Relaxed surfaces of HfZr5C5 (Cm)

Miller indices refer to the conventional cell with roughly a = 5.7 Å, b = 9.9 Å, c = 5.7 Å, beta = 109.4°. A slab's termination, or an adsorbate's site, needn't be the most stable one. Unless it was free, the lattice is the bulk crystal's, which may come from another functional.

A (131) slab (25 C, 5 Hf and 25 Zr atoms), relaxed in r2SCAN with the first 11 atoms held:
55
Lattice="7.4346 0 0 3.0043 8.958 0 0 0 24.5619" pbc="T T F"
Zr 2.95 1.478 12.199
C 5.203 0.734 12.278
C 8.182 2.239 12.262
Zr 5.918 2.876 12.281
C 3.717 3.738 12.28
Zr 1.57 4.431 12.301
Zr 4.409 6.023 12.256
C 9.686 6.72 12.293
Hf 7.5 7.58 12.277
C 5.248 8.205 12.282
Zr 0.029 0.017 12.363
C 5.211 0.75 7.579
C 8.158 2.226 7.603
Zr 8.838 4.531 7.642
C 6.721 5.22 7.624
C 2.288 6.713 7.58
C 5.198 8.21 7.623
Zr 10.397 8.935 7.551
Zr 2.9 1.367 7.682
Zr 6.046 2.912 7.679
Hf 4.501 6.112 7.712
Zr 7.489 7.481 7.699
Zr 5.143 0.78 9.925
C 2.957 1.487 9.908
C 5.98 2.962 9.894
C 8.925 4.471 9.9
Zr 6.685 5.221 9.886
C 4.467 5.986 9.891
C 7.458 7.47 9.935
Hf 8.221 2.347 9.954
Zr 3.757 3.747 10.006
Zr 9.636 6.626 9.953
Zr 5.302 8.173 9.985
Zr 5.264 0.718 14.629
Zr 8.112 2.285 14.572
C 5.944 2.985 14.64
Hf 3.781 3.833 14.612
Zr 9.661 6.707 14.557
C 7.451 7.48 14.65
Zr 5.201 8.108 14.598
C 0.007 0.015 14.65
C 1.53 4.458 14.669
Zr 6.737 5.231 14.679
C 4.485 5.954 14.659
Hf 0.077 0.124 16.842
C 0.782 2.215 16.932
Zr 5.927 2.961 16.867
Zr 1.486 4.334 16.881
C 6.679 5.238 16.936
Zr 4.576 5.923 16.918
Zr 7.37 7.541 16.877
C 5.224 0.731 16.983
Zr 3.023 1.503 17.001
C 3.713 3.722 16.958
C 5.243 8.228 16.975

A (10-1) slab (25 C, 5 Hf and 25 Zr atoms), relaxed in r2SCAN with the first 11 atoms held:
55
Lattice="6.6467 0 0 0 9.9668 0 0 0 24.6871" pbc="T T F"
Zr -0.001 0 12.224
C 4.972 1.647 12.34
C 1.669 1.67 12.343
Zr 3.28 3.25 12.317
C 1.657 4.983 12.328
Zr 3.28 6.717 12.317
C 1.669 8.297 12.343
C 4.972 8.32 12.34
Zr 0.04 3.247 12.367
Zr 0.04 6.72 12.367
Hf 3.318 0 12.463
Zr 3.306 0 7.551
C 1.667 1.644 7.632
C 4.984 1.669 7.647
C 1.667 8.323 7.632
C 4.984 8.298 7.647
Zr 3.373 3.224 7.734
Zr 6.585 3.232 7.689
C 4.999 4.983 7.66
Zr 3.373 6.743 7.734
Zr 6.585 6.735 7.689
Hf -0.001 0 7.794
C 0.007 3.313 9.949
C 3.308 3.319 9.943
Zr 4.993 4.983 9.891
C 3.308 6.647 9.943
C 0.007 6.653 9.949
C 6.643 0 9.965
Zr 1.619 1.715 9.981
Zr 5.023 1.718 10.033
Zr 5.023 8.249 10.033
Zr 1.619 8.252 9.981
Hf 1.657 4.983 10.088
Zr 4.939 1.716 14.648
Zr 1.659 4.983 14.598
Zr 4.939 8.25 14.648
C 3.318 0 14.697
Zr 1.703 1.721 14.7
C 3.331 3.315 14.734
C 6.636 3.319 14.734
C 6.636 6.648 14.734
C 3.331 6.652 14.734
Zr 1.703 8.246 14.7
Hf 4.974 4.983 14.8
Zr 3.314 0 16.914
Hf 0.005 0 17.043
C 1.627 1.646 17.042
C 4.999 1.669 17.037
Zr 3.384 3.233 16.988
Zr 6.591 3.222 16.953
C 4.96 4.983 17.005
Zr 3.384 6.733 16.988
Zr 6.591 6.745 16.953
C 1.627 8.321 17.042
C 4.999 8.297 17.037
